Relaxed point defects in FeIr4 (I4/m)

Each is one defect in a periodic cell, named by the atoms that it adds and removes. Nearby atoms may have rearranged, and its site needn't be the most stable one. Unless it was free, the lattice is the bulk crystal's, which may come from another functional.

Cu in place of one Fe atom (CuFe11Ir48, net moment 3.4 μB), relaxed in r2SCAN:
60
Lattice="-6.0006 -6.0093 -3.8312 -9.0211 3.0248 1.9156 3.0003 3.0047 -9.5781" pbc="T T T"
Ir -3.629 -1.184 -11.49
Ir -5.391 -1.804 -9.577
Ir -7.81 -0.605 -9.574
Ir -1.799 -0.615 -9.579
Ir -10.212 0.644 -9.573
Ir -4.212 0.619 -9.583
Ir -6.631 1.823 -9.581
Ir -0.62 1.816 -9.576
Ir -4.796 -3.619 -7.661
Ir -7.211 -2.384 -7.657
Ir -9.631 -1.181 -7.661
Ir -3.621 -1.192 -7.663
Fe -12.02 0.018 -7.665
Fe -6.012 0.01 -7.662
Fe -0.001 -0.001 -7.662
Ir -8.402 1.219 -7.667
Ir -2.393 1.201 -7.662
Ir -4.813 2.397 -7.664
Ir 1.188 2.381 -7.657
Ir -7.235 3.64 -7.663
Ir -1.219 3.634 -7.661
Ir -3.632 4.817 -7.663
Ir -6.631 -4.189 -5.753
Ir -0.615 1.812 -5.753
Fe -9.013 -2.995 -5.747
Fe -3 -3.004 -5.747
Ir -11.406 -1.792 -5.741
Ir -5.389 -1.802 -5.746
Ir -7.808 -0.605 -5.746
Ir -1.798 -0.615 -5.748
Ir -10.223 0.635 -5.746
Ir -4.213 0.625 -5.748
Ir -6.633 1.823 -5.748
Fe -3.009 3.015 -5.747
Ir -5.39 4.209 -5.741
Ir -8.39 -4.797 -3.83
Ir -10.802 -3.614 -3.833
Ir -4.787 -3.619 -3.831
Ir -13.209 -2.361 -3.837
Ir -7.208 -2.377 -3.829
Ir -9.629 -1.181 -3.832
Ir -3.619 -1.199 -3.827
Fe -6.009 0.01 -3.831
Fe -0.002 0.002 -3.829
Ir -8.4 1.212 -3.83
Ir -2.39 1.201 -3.833
Ir -4.81 2.404 -3.836
Ir -7.225 3.639 -3.833
Fe -9.011 -2.994 -1.916
Fe -3 -3.005 -1.916
Ir -11.401 -1.795 -1.918
Ir -5.39 -1.803 -1.912
Ir -7.81 -0.599 -1.91
Ir -1.81 -0.624 -1.92
Ir -10.223 0.635 -1.915
Ir -4.211 0.625 -1.919
Ir -6.63 1.824 -1.917
Fe -6.01 0.01 0.001
Cu 0 0 0
Ir -8.393 1.204 -0.004

Cu in place of one Ir atom (CuFe12Ir47), relaxed in r2SCAN:
60
Lattice="-6.0006 -6.0093 -3.8312 -9.0211 3.0248 1.9156 3.0003 3.0047 -9.5781" pbc="T T T"
Ir -3.613 -1.189 -11.504
Fe -3 -3.002 -9.58
Ir -5.385 -1.804 -9.585
Ir -7.814 -0.599 -9.578
Ir -1.801 -0.616 -9.589
Ir -10.231 0.635 -9.574
Ir -4.217 0.626 -9.579
Ir -6.635 1.825 -9.575
Ir -0.62 1.813 -9.577
Ir -4.799 -3.619 -7.651
Ir -7.209 -2.382 -7.67
Ir -9.633 -1.173 -7.669
Ir -3.618 -1.192 -7.664
Ir -8.398 1.216 -7.66
Ir -2.39 1.202 -7.662
Ir -4.805 2.398 -7.66
Ir 1.202 2.387 -7.663
Ir -7.22 3.64 -7.66
Ir -1.215 3.632 -7.663
Ir -3.637 4.845 -7.666
Fe -6.004 -0.002 -7.649
Fe -9.013 -2.987 -5.753
Ir -0.617 1.81 -5.751
Fe -3.01 3.016 -5.75
Ir -6.61 -4.193 -5.739
Fe -3.004 -3.004 -5.739
Ir -11.399 -1.786 -5.746
Ir -5.385 -1.804 -5.742
Ir -7.802 -0.607 -5.747
Ir -1.792 -0.617 -5.748
Ir -10.223 0.639 -5.746
Ir -4.2 0.625 -5.736
Ir -6.627 1.818 -5.746
Fe -9.02 3.025 -5.747
Ir -5.403 4.213 -5.749
Fe -6.003 -5.996 -3.832
Ir -8.384 -4.805 -3.831
Ir -10.812 -3.608 -3.834
Cu -4.796 -3.616 -3.833
Ir -13.232 -2.372 -3.838
Ir -7.237 -2.391 -3.832
Ir -9.627 -1.183 -3.836
Ir -3.617 -1.194 -3.829
Fe -6.009 0 -3.824
Ir -8.4 1.212 -3.828
Ir -2.384 1.202 -3.825
Ir -4.806 2.404 -3.83
Ir -7.221 3.641 -3.831
Fe -9.032 -2.985 -1.914
Fe -3.01 -3.002 -1.922
Ir -11.407 -1.798 -1.916
Ir -5.389 -1.805 -1.918
Ir -7.808 -0.608 -1.915
Ir -1.796 -0.62 -1.911
Ir -10.239 0.63 -1.918
Ir -4.208 0.622 -1.92
Ir -6.633 1.826 -1.91
Fe -9.018 3.025 -1.912
Fe -6.003 -0.006 -0.013
Ir -8.404 1.206 0.003

Sn in place of one Fe atom (Fe11Ir48Sn, net moment 3.4 μB), relaxed in r2SCAN:
60
Lattice="-6.0006 -6.0093 -3.8312 -9.0211 3.0248 1.9156 3.0003 3.0047 -9.5781" pbc="T T T"
Ir -3.63 -1.15 -11.455
Ir -5.387 -1.798 -9.57
Ir -7.806 -0.609 -9.576
Ir -1.791 -0.609 -9.569
Ir -4.212 0.634 -9.569
Ir -6.632 1.814 -9.582
Ir -0.627 1.815 -9.572
Fe -3.013 3.015 -9.575
Ir -10.177 0.649 -9.54
Ir -4.791 -3.613 -7.667
Ir -7.211 -2.368 -7.671
Ir -9.627 -1.19 -7.657
Ir -3.617 -1.189 -7.664
Fe -12.016 0.021 -7.662
Fe -6.006 0.016 -7.66
Ir -2.392 1.206 -7.656
Ir -4.813 2.396 -7.661
Ir -7.264 3.583 -7.662
Ir -1.2 3.628 -7.658
Ir -3.584 4.795 -7.66
Ir -8.395 1.192 -7.649
Ir 1.155 2.374 -7.621
Ir -6.633 -4.155 -5.787
Fe -2.999 -3.001 -5.753
Ir -11.394 -1.791 -5.758
Ir -5.389 -1.793 -5.754
Fe -9.008 -2.994 -5.747
Ir -7.808 -0.611 -5.744
Ir -1.795 -0.613 -5.75
Ir -10.226 0.633 -5.744
Ir -4.214 0.631 -5.75
Ir -6.633 1.813 -5.74
Ir -0.627 1.811 -5.736
Fe -9.023 3.021 -5.741
Fe -3.013 3.014 -5.747
Ir -5.388 4.175 -5.707
Ir -13.177 -2.354 -3.873
Ir -8.437 -4.775 -3.834
Ir -10.822 -3.608 -3.836
Ir -4.758 -3.563 -3.831
Ir -7.209 -2.376 -3.833
Ir -9.63 -1.185 -3.838
Ir -3.627 -1.172 -3.845
Fe -6.015 0.004 -3.834
Fe -0.005 -0.001 -3.832
Ir -8.404 1.209 -3.83
Ir -2.395 1.211 -3.836
Ir -4.811 2.388 -3.823
Ir -7.231 3.633 -3.827
Ir -1.844 -0.629 -1.954
Fe -9.009 -2.995 -1.919
Fe -3 -3.005 -1.916
Ir -11.394 -1.795 -1.921
Ir -5.39 -1.794 -1.912
Ir -7.809 -0.614 -1.925
Ir -10.231 0.629 -1.925
Ir -4.216 0.63 -1.917
Ir -6.635 1.818 -1.924
Sn 0 0 0
Ir -8.391 1.17 -0.038

Sn in place of one Ir atom (Fe12Ir47Sn, net moment 0.3 μB), relaxed in r2SCAN:
60
Lattice="-6.0006 -6.0093 -3.8312 -9.0211 3.0248 1.9156 3.0003 3.0047 -9.5781" pbc="T T T"
Ir -3.649 -1.2 -11.462
Ir -5.4 -1.803 -9.567
Ir -7.812 -0.602 -9.572
Ir -1.8 -0.613 -9.585
Ir -4.213 0.634 -9.576
Ir -6.623 1.824 -9.572
Ir -0.618 1.82 -9.569
Fe -3.01 3.016 -9.575
Ir -10.219 0.613 -9.542
Fe -8.966 3.043 -9.508
Ir -4.799 -3.623 -7.658
Ir -7.21 -2.382 -7.669
Ir -9.625 -1.189 -7.658
Ir -3.617 -1.184 -7.668
Fe -12.02 0.02 -7.662
Fe -6.014 0.014 -7.661
Ir -8.396 1.214 -7.658
Ir -2.39 1.208 -7.662
Ir -4.801 2.404 -7.654
Ir 1.204 2.387 -7.652
Ir -7.22 3.635 -7.651
Ir -1.211 3.635 -7.658
Ir -3.634 4.842 -7.662
Fe -6.056 5.962 -7.66
Ir -6.646 -4.203 -5.775
Ir -11.401 -1.79 -5.755
Ir -5.406 -1.766 -5.789
Ir -1.791 -0.612 -5.751
Ir -10.227 0.641 -5.758
Ir -0.621 1.812 -5.753
Fe -3.012 3.02 -5.755
Fe -9.016 -2.988 -5.747
Ir -7.81 -0.604 -5.749
Ir -4.202 0.626 -5.741
Ir -6.627 1.816 -5.742
Fe -9.02 3.023 -5.75
Ir -5.401 4.21 -5.737
Ir -13.22 -2.397 -3.87
Fe -11.962 0.038 -3.901
Ir -8.39 -4.807 -3.83
Ir -10.81 -3.613 -3.839
Sn -4.793 -3.606 -3.833
Ir -7.289 -2.372 -3.833
Ir -9.646 -1.169 -3.839
Ir -3.6 -1.181 -3.836
Fe -6.008 -0.004 -3.826
Ir -8.401 1.212 -3.831
Ir -2.396 1.217 -3.843
Ir -4.805 2.396 -3.832
Ir -7.227 3.635 -3.832
Fe -9.013 -2.995 -1.916
Ir -11.361 -1.821 -1.914
Ir -5.405 -1.768 -1.876
Ir -7.817 -0.608 -1.916
Ir -1.796 -0.616 -1.916
Ir -10.235 0.633 -1.916
Ir -4.206 0.62 -1.922
Ir -6.629 1.809 -1.926
Fe -9.018 3.023 -1.914
Ir -8.402 1.204 -0.003

Hf in place of one Fe atom (Fe11HfIr48, net moment 3.6 μB), relaxed in r2SCAN:
60
Lattice="-6.0006 -6.0093 -3.8312 -9.0211 3.0248 1.9156 3.0003 3.0047 -9.5781" pbc="T T T"
Ir -3.62 -1.163 -11.467
Fe -2.998 -3.001 -9.586
Ir -5.385 -1.797 -9.571
Ir -7.806 -0.61 -9.58
Ir -1.79 -0.61 -9.571
Ir -10.192 0.64 -9.551
Ir -4.215 0.643 -9.561
Ir -6.633 1.814 -9.579
Ir -0.625 1.814 -9.578
Ir -4.792 -3.615 -7.667
Ir -7.215 -2.36 -7.679
Ir -9.629 -1.192 -7.661
Ir -3.619 -1.19 -7.664
Fe -6.006 0.018 -7.658
Ir -2.389 1.207 -7.656
Ir -4.812 2.405 -7.66
Ir -7.25 3.594 -7.663
Ir -1.188 3.621 -7.661
Ir -3.595 4.812 -7.66
Ir -8.394 1.184 -7.638
Ir 1.169 2.383 -7.634
Ir -6.621 -4.169 -5.773
Fe -3 -3.002 -5.753
Ir -11.387 -1.789 -5.768
Ir -5.391 -1.794 -5.752
Ir -4.214 0.633 -5.751
Fe -9.005 -2.994 -5.745
Ir -7.808 -0.612 -5.743
Ir -1.795 -0.614 -5.749
Ir -10.227 0.634 -5.745
Ir -6.631 1.814 -5.741
Ir -0.634 1.809 -5.725
Fe -9.022 3.023 -5.741
Fe -3.016 3.014 -5.748
Ir -5.4 4.189 -5.72
Ir -13.191 -2.363 -3.86
Ir -3.627 -1.164 -3.855
Ir -8.427 -4.792 -3.834
Ir -10.833 -3.601 -3.833
Ir -4.772 -3.574 -3.831
Ir -7.21 -2.384 -3.833
Ir -9.632 -1.187 -3.838
Fe -6.015 0.002 -3.835
Fe -0.002 -0.003 -3.823
Ir -8.402 1.21 -3.829
Ir -2.392 1.212 -3.832
Ir -4.807 2.38 -3.815
Ir -7.23 3.635 -3.827
Fe -9.009 -2.997 -1.918
Fe -3 -3.005 -1.916
Ir -11.396 -1.793 -1.916
Ir -5.388 -1.793 -1.915
Ir -7.807 -0.623 -1.933
Ir -1.829 -0.62 -1.942
Ir -10.232 0.63 -1.923
Ir -4.216 0.63 -1.913
Ir -6.636 1.817 -1.922
Fe -6.013 0.012 0.002
Hf 0 0 0
Ir -8.402 1.183 -0.026

Hf in place of one Ir atom (Fe12HfIr47, net moment 0.4 μB), relaxed in r2SCAN:
60
Lattice="-6.0006 -6.0093 -3.8312 -9.0211 3.0248 1.9156 3.0003 3.0047 -9.5781" pbc="T T T"
Ir -3.631 -1.201 -11.468
Fe -5.998 0.001 -11.494
Ir -7.807 -0.6 -9.569
Ir -1.797 -0.615 -9.59
Ir -10.212 0.629 -9.552
Ir -4.206 0.634 -9.577
Ir -6.616 1.825 -9.576
Ir -0.618 1.827 -9.572
Ir -5.407 -1.804 -9.548
Fe -8.959 3.05 -9.502
Ir -7.202 -2.379 -7.66
Ir -3.617 -1.182 -7.666
Fe -12.017 0.019 -7.66
Fe -6.013 0.025 -7.665
Ir -8.394 1.212 -7.661
Ir -2.389 1.21 -7.662
Ir -4.799 2.411 -7.656
Ir -1.206 3.638 -7.655
Ir -3.631 4.853 -7.66
Fe -6.053 5.965 -7.659
Ir -4.795 -3.628 -7.648
Ir -9.614 -1.203 -7.638
Ir 1.206 2.394 -7.648
Ir -7.219 3.637 -7.649
Ir -6.63 -4.201 -5.763
Ir -11.402 -1.796 -5.75
Ir -5.389 -1.785 -5.771
Ir -10.227 0.641 -5.759
Ir -0.616 1.815 -5.751
Fe -9.016 3.024 -5.751
Fe -3.008 3.029 -5.756
Fe -9.011 -2.983 -5.744
Ir -7.803 -0.602 -5.743
Ir -1.789 -0.606 -5.748
Ir -4.2 0.629 -5.742
Ir -6.627 1.819 -5.742
Ir -5.394 4.219 -5.731
Ir -13.214 -2.383 -3.852
Fe -11.954 0.044 -3.904
Ir -2.401 1.241 -3.857
Ir -8.38 -4.804 -3.829
Ir -10.805 -3.611 -3.836
Hf -4.793 -3.592 -3.831
Ir -7.267 -2.377 -3.829
Ir -9.653 -1.165 -3.835
Ir -3.593 -1.176 -3.837
Fe -6.001 -0.011 -3.822
Ir -8.403 1.209 -3.829
Ir -4.806 2.397 -3.833
Ir -7.225 3.636 -3.83
Ir -11.372 -1.81 -1.909
Ir -5.39 -1.786 -1.889
Ir -7.816 -0.612 -1.917
Ir -1.794 -0.604 -1.921
Ir -10.24 0.634 -1.912
Ir -4.196 0.624 -1.923
Ir -6.62 1.791 -1.943
Fe -9.014 3.024 -1.913
Fe -6.012 0.024 0.009
Ir -8.396 1.212 -0.005

As in place of one Fe atom (AsFe11Ir48, net moment 3.5 μB), relaxed in r2SCAN:
60
Lattice="-6.0006 -6.0093 -3.8312 -9.0211 3.0248 1.9156 3.0003 3.0047 -9.5781" pbc="T T T"
Ir -3.627 -1.167 -11.468
Ir -5.389 -1.8 -9.57
Ir -7.807 -0.609 -9.571
Ir -1.795 -0.611 -9.57
Ir -10.199 0.643 -9.554
Ir -4.212 0.628 -9.576
Ir -6.632 1.816 -9.581
Ir -0.62 1.814 -9.575
Ir -4.794 -3.616 -7.665
Ir -7.21 -2.377 -7.661
Ir -9.629 -1.185 -7.655
Ir -3.619 -1.19 -7.663
Fe -12.018 0.02 -7.655
Fe -6.01 0.014 -7.66
Ir -8.4 1.209 -7.66
Ir -2.391 1.205 -7.659
Ir -4.81 2.399 -7.663
Ir -7.241 3.614 -7.663
Ir -1.216 3.632 -7.659
Ir -3.615 4.816 -7.662
Ir 1.171 2.383 -7.637
Ir -6.628 -4.175 -5.77
Fe -3.001 -3.002 -5.751
Ir -1.796 -0.614 -5.75
Fe -9.01 -2.996 -5.746
Ir -11.399 -1.792 -5.748
Ir -5.387 -1.795 -5.749
Ir -7.807 -0.608 -5.746
Ir -10.225 0.634 -5.743
Ir -4.214 0.629 -5.748
Ir -6.634 1.816 -5.745
Ir -0.622 1.812 -5.746
Fe -9.021 3.022 -5.743
Fe -3.011 3.016 -5.747
Ir -5.394 4.195 -5.724
Ir -13.192 -2.363 -3.857
Ir -8.407 -4.796 -3.832
Ir -10.806 -3.612 -3.835
Ir -4.78 -3.594 -3.83
Ir -7.212 -2.379 -3.831
Ir -9.63 -1.185 -3.835
Ir -3.621 -1.189 -3.834
Fe -6.012 0.006 -3.833
Fe -0.004 0 -3.839
Ir -8.402 1.21 -3.831
Ir -2.392 1.205 -3.839
Ir -4.811 2.397 -3.833
Ir -7.227 3.636 -3.829
Fe -9.012 -2.997 -1.916
Fe -3 -3.005 -1.916
Ir -11.401 -1.794 -1.919
Ir -5.389 -1.796 -1.912
Ir -7.809 -0.608 -1.917
Ir -1.823 -0.623 -1.94
Ir -10.227 0.631 -1.924
Ir -4.214 0.629 -1.923
Ir -6.633 1.82 -1.923
Fe -6.01 0.012 0.001
As 0 0 0
Ir -8.394 1.187 -0.026

As in place of one Ir atom (AsFe12Ir47, net moment 0.2 μB), relaxed in r2SCAN:
60
Lattice="-6.0006 -6.0093 -3.8312 -9.0211 3.0248 1.9156 3.0003 3.0047 -9.5781" pbc="T T T"
Ir -3.632 -1.187 -11.482
Ir -5.39 -1.799 -9.575
Ir -7.804 -0.6 -9.571
Ir -1.798 -0.609 -9.587
Ir -4.21 0.633 -9.573
Ir -10.212 0.657 -9.591
Ir -6.617 1.83 -9.566
Ir -0.613 1.822 -9.57
Fe -3.005 3.014 -9.576
Fe -8.979 3.036 -9.526
Ir -4.797 -3.619 -7.652
Ir -7.213 -2.388 -7.672
Ir -9.628 -1.166 -7.674
Ir -3.613 -1.186 -7.663
Fe -12.015 0.026 -7.664
Fe -6.008 0.007 -7.655
Ir -8.392 1.219 -7.659
Ir -2.385 1.206 -7.657
Ir 1.207 2.389 -7.655
Ir -1.206 3.637 -7.658
Ir -3.625 4.847 -7.66
Fe -6.042 5.995 -7.663
Ir -4.795 2.403 -7.648
Ir -7.216 3.64 -7.649
Ir -6.635 -4.193 -5.755
Ir -11.394 -1.783 -5.753
Ir -5.407 -1.779 -5.782
Ir -7.805 -0.599 -5.752
Ir -10.218 0.645 -5.757
Fe -3.01 3.017 -5.751
Fe -9.012 -2.984 -5.75
Ir -1.791 -0.617 -5.746
Ir -4.199 0.617 -5.727
Ir -6.622 1.822 -5.742
Ir -0.618 1.81 -5.749
Fe -9.017 3.027 -5.745
Ir -5.399 4.221 -5.741
Fe -11.968 0.026 -3.881
Ir -8.387 -4.799 -3.831
Ir -10.802 -3.611 -3.841
As -4.799 -3.613 -3.834
Ir -13.215 -2.353 -3.821
Ir -7.253 -2.369 -3.833
Ir -3.622 -1.269 -3.833
Ir -9.626 -1.17 -3.842
Fe -6.007 0.007 -3.821
Ir -8.394 1.216 -3.829
Ir -2.396 1.196 -3.83
Ir -4.8 2.402 -3.831
Ir -7.22 3.642 -3.828
Fe -9.009 -2.986 -1.918
Ir -11.347 -1.821 -1.915
Ir -5.404 -1.778 -1.879
Ir -7.808 -0.6 -1.911
Ir -1.796 -0.619 -1.913
Ir -10.228 0.628 -1.913
Ir -4.209 0.617 -1.925
Ir -6.632 1.835 -1.907
Fe -9.015 3.026 -1.908
Ir -8.398 1.21 0.006

Pt in place of one Fe atom (Fe11Ir48Pt, net moment 3.3 μB), relaxed in r2SCAN:
60
Lattice="-6.0006 -6.0093 -3.8312 -9.0211 3.0248 1.9156 3.0003 3.0047 -9.5781" pbc="T T T"
Ir -3.634 -1.174 -11.479
Ir -5.392 -1.806 -9.573
Ir -7.805 -0.598 -9.584
Ir -1.802 -0.616 -9.575
Ir -10.198 0.649 -9.56
Ir -4.211 0.62 -9.581
Ir -6.627 1.82 -9.577
Ir -0.629 1.813 -9.573
Fe -3.012 3.011 -9.577
Ir -4.795 -3.617 -7.665
Ir -7.211 -2.381 -7.665
Ir -9.627 -1.186 -7.662
Ir -3.621 -1.192 -7.662
Fe -12.018 0.016 -7.659
Fe -6.014 0.008 -7.664
Ir -8.402 1.21 -7.664
Ir -2.394 1.198 -7.66
Ir -4.813 2.389 -7.657
Ir -7.255 3.61 -7.661
Ir -1.214 3.63 -7.662
Ir -3.606 4.797 -7.664
Ir 1.183 2.373 -7.642
Ir -6.637 -4.178 -5.767
Ir -0.618 1.811 -5.752
Fe -9.016 -2.996 -5.749
Fe -3 -3.001 -5.745
Ir -11.404 -1.791 -5.741
Ir -5.394 -1.798 -5.75
Ir -7.81 -0.603 -5.75
Ir -1.798 -0.614 -5.747
Ir -10.224 0.634 -5.747
Ir -4.212 0.623 -5.744
Ir -6.627 1.818 -5.744
Fe -9.022 3.021 -5.748
Fe -3.006 3.016 -5.745
Ir -5.384 4.198 -5.727
Ir -13.204 -2.353 -3.851
Ir -8.415 -4.777 -3.829
Ir -10.808 -3.61 -3.832
Ir -4.766 -3.59 -3.832
Ir -7.209 -2.369 -3.837
Ir -9.628 -1.177 -3.834
Ir -3.619 -1.19 -3.83
Fe -6.008 0.012 -3.83
Fe -0.003 0.004 -3.835
Ir -8.4 1.212 -3.832
Ir -2.394 1.206 -3.832
Ir -4.81 2.401 -3.829
Ir -7.226 3.637 -3.828
Fe -9.01 -2.991 -1.917
Fe -3 -3.005 -1.916
Ir -11.393 -1.793 -1.921
Ir -5.395 -1.8 -1.917
Ir -7.81 -0.6 -1.913
Ir -1.823 -0.629 -1.934
Ir -10.219 0.636 -1.918
Ir -4.217 0.619 -1.91
Ir -6.629 1.826 -1.921
Pt 0 0 0
Ir -8.388 1.194 -0.015

Pt in place of one Ir atom (Fe12Ir47Pt, net moment 0.2 μB), relaxed in r2SCAN:
60
Lattice="-6.0006 -6.0093 -3.8312 -9.0211 3.0248 1.9156 3.0003 3.0047 -9.5781" pbc="T T T"
Ir -3.633 -1.194 -11.479
Fe -3 -3.004 -9.577
Ir -5.39 -1.803 -9.578
Ir -7.809 -0.607 -9.576
Ir -1.797 -0.613 -9.58
Ir -10.226 0.625 -9.564
Ir -4.216 0.627 -9.575
Ir -6.632 1.824 -9.575
Ir -0.62 1.812 -9.576
Fe -9.015 3.028 -9.571
Fe 2.993 2.998 -9.577
Ir -4.797 -3.618 -7.659
Ir -7.214 -2.379 -7.667
Ir -9.633 -1.178 -7.667
Ir -3.619 -1.192 -7.664
Fe -6.009 0.008 -7.658
Fe 0.001 0 -7.661
Ir -8.4 1.213 -7.659
Ir -2.388 1.203 -7.66
Ir -4.807 2.399 -7.662
Ir 1.202 2.388 -7.662
Ir -7.224 3.639 -7.662
Ir -1.214 3.63 -7.663
Ir -3.633 4.832 -7.665
Ir -6.631 -4.199 -5.763
Ir -5.394 -1.79 -5.757
Fe -9.013 -2.994 -5.748
Ir -11.399 -1.79 -5.748
Ir -7.808 -0.606 -5.747
Ir -1.795 -0.615 -5.748
Ir -10.224 0.637 -5.745
Ir -4.209 0.63 -5.747
Ir -6.63 1.821 -5.747
Ir -0.619 1.812 -5.748
Fe -3.01 3.016 -5.749
Ir -5.401 4.213 -5.747
Ir -8.386 -4.808 -3.831
Ir -10.807 -3.613 -3.833
Pt -4.784 -3.62 -3.832
Ir -13.225 -2.382 -3.848
Ir -7.238 -2.382 -3.832
Ir -9.627 -1.183 -3.834
Ir -3.615 -1.167 -3.832
Fe -12.015 0.025 -3.839
Fe -6.011 0.006 -3.831
Ir -8.399 1.214 -3.83
Ir -2.389 1.2 -3.831
Ir -4.808 2.401 -3.83
Ir -7.222 3.641 -3.832
Fe -9.018 -2.992 -1.914
Ir -11.38 -1.809 -1.916
Ir -5.395 -1.79 -1.905
Ir -7.809 -0.605 -1.915
Ir -1.797 -0.618 -1.913
Ir -10.231 0.632 -1.917
Ir -4.212 0.627 -1.915
Ir -6.632 1.824 -1.913
Fe -9.02 3.023 -1.917
Fe -6.008 0.004 -0.003
Ir -8.402 1.208 0.001

Hg in place of one Fe atom (Fe11HgIr48, net moment 3.3 μB), relaxed in r2SCAN:
60
Lattice="-6.0006 -6.0093 -3.8312 -9.0211 3.0248 1.9156 3.0003 3.0047 -9.5781" pbc="T T T"
Ir -3.641 -1.142 -11.449
Ir -5.389 -1.798 -9.57
Ir -7.806 -0.606 -9.578
Ir -1.794 -0.609 -9.57
Ir -4.21 0.629 -9.572
Ir -6.631 1.816 -9.582
Ir -0.624 1.817 -9.571
Fe -3.011 3.012 -9.574
Ir -10.167 0.658 -9.533
Ir -4.789 -3.612 -7.668
Ir -7.211 -2.371 -7.669
Ir -9.624 -1.189 -7.658
Ir -3.617 -1.19 -7.663
Fe -12.015 0.02 -7.668
Fe -6.008 0.014 -7.66
Ir -8.395 1.198 -7.653
Ir -2.393 1.203 -7.656
Ir -4.817 2.395 -7.661
Ir -7.275 3.58 -7.661
Ir -1.204 3.631 -7.657
Ir -3.58 4.779 -7.662
Ir 1.15 2.363 -7.614
Ir -6.644 -4.147 -5.796
Fe -2.997 -3 -5.753
Ir -11.397 -1.792 -5.753
Ir -5.391 -1.795 -5.755
Ir -4.213 0.628 -5.751
Fe -9.011 -2.993 -5.748
Ir -7.808 -0.608 -5.743
Ir -1.796 -0.613 -5.748
Ir -10.226 0.633 -5.745
Ir -6.631 1.815 -5.739
Ir -0.624 1.812 -5.741
Fe -9.024 3.02 -5.741
Fe -3.01 3.014 -5.746
Ir -5.377 4.167 -5.698
Ir -13.171 -2.343 -3.88
Ir -8.442 -4.758 -3.832
Ir -10.817 -3.611 -3.836
Ir -4.746 -3.56 -3.833
Ir -7.204 -2.375 -3.833
Ir -9.628 -1.183 -3.838
Ir -3.627 -1.178 -3.841
Fe -6.013 0.006 -3.833
Fe -0.006 0 -3.825
Ir -8.404 1.21 -3.831
Ir -2.397 1.209 -3.836
Ir -4.811 2.391 -3.825
Ir -7.232 3.632 -3.826
Ir -1.854 -0.638 -1.961
Fe -9.01 -2.992 -1.919
Fe -3 -3.005 -1.916
Ir -11.398 -1.797 -1.923
Ir -5.391 -1.796 -1.911
Ir -7.811 -0.609 -1.922
Ir -10.228 0.63 -1.924
Ir -4.215 0.626 -1.915
Ir -6.632 1.818 -1.923
Hg 0 0 0
Ir -8.38 1.162 -0.044

Hg in place of one Ir atom (Fe12HgIr47, net moment 0.1 μB), relaxed in r2SCAN:
60
Lattice="-6.0006 -6.0093 -3.8312 -9.0211 3.0248 1.9156 3.0003 3.0047 -9.5781" pbc="T T T"
Ir -3.652 -1.198 -11.453
Fe -6.015 0.008 -11.491
Ir -5.395 -1.804 -9.571
Ir -7.814 -0.608 -9.572
Ir -1.796 -0.609 -9.587
Ir -4.218 0.633 -9.573
Ir -6.631 1.823 -9.57
Ir -0.617 1.816 -9.569
Fe -3.006 3.009 -9.58
Ir -10.221 0.593 -9.521
Fe -8.984 3.042 -9.53
Ir -4.796 -3.618 -7.654
Ir -7.211 -2.381 -7.668
Ir -9.627 -1.188 -7.659
Ir -3.616 -1.186 -7.67
Fe -12.02 0.02 -7.66
Fe -6.011 0.011 -7.657
Ir -8.398 1.214 -7.654
Ir -2.388 1.209 -7.662
Ir -4.804 2.403 -7.658
Ir 1.204 2.387 -7.654
Ir -7.22 3.635 -7.655
Ir -1.21 3.632 -7.661
Ir -3.636 4.842 -7.664
Fe -6.048 5.978 -7.66
Ir -6.647 -4.204 -5.785
Ir -11.4 -1.788 -5.755
Ir -5.407 -1.748 -5.791
Ir -1.791 -0.612 -5.752
Ir -10.228 0.642 -5.75
Ir -0.618 1.813 -5.751
Fe -3.009 3.02 -5.755
Fe -9.015 -2.989 -5.748
Ir -7.812 -0.606 -5.748
Ir -4.2 0.636 -5.748
Ir -6.628 1.816 -5.743
Fe -9.019 3.024 -5.747
Ir -5.402 4.204 -5.74
Ir -13.221 -2.417 -3.891
Fe -11.984 0.037 -3.88
Ir -8.379 -4.808 -3.83
Ir -10.808 -3.614 -3.839
Hg -4.774 -3.62 -3.832
Ir -7.287 -2.375 -3.832
Ir -9.639 -1.174 -3.841
Ir -3.605 -1.134 -3.835
Fe -6.009 -0.005 -3.829
Ir -8.402 1.214 -3.829
Ir -2.391 1.214 -3.84
Ir -4.807 2.398 -3.83
Ir -7.225 3.638 -3.833
Ir -11.34 -1.841 -1.915
Ir -5.408 -1.751 -1.872
Ir -7.818 -0.608 -1.917
Ir -1.796 -0.619 -1.914
Ir -10.25 0.627 -1.918
Ir -4.202 0.628 -1.917
Ir -6.629 1.81 -1.923
Fe -9.019 3.021 -1.917
Ir -8.406 1.199 -0.003
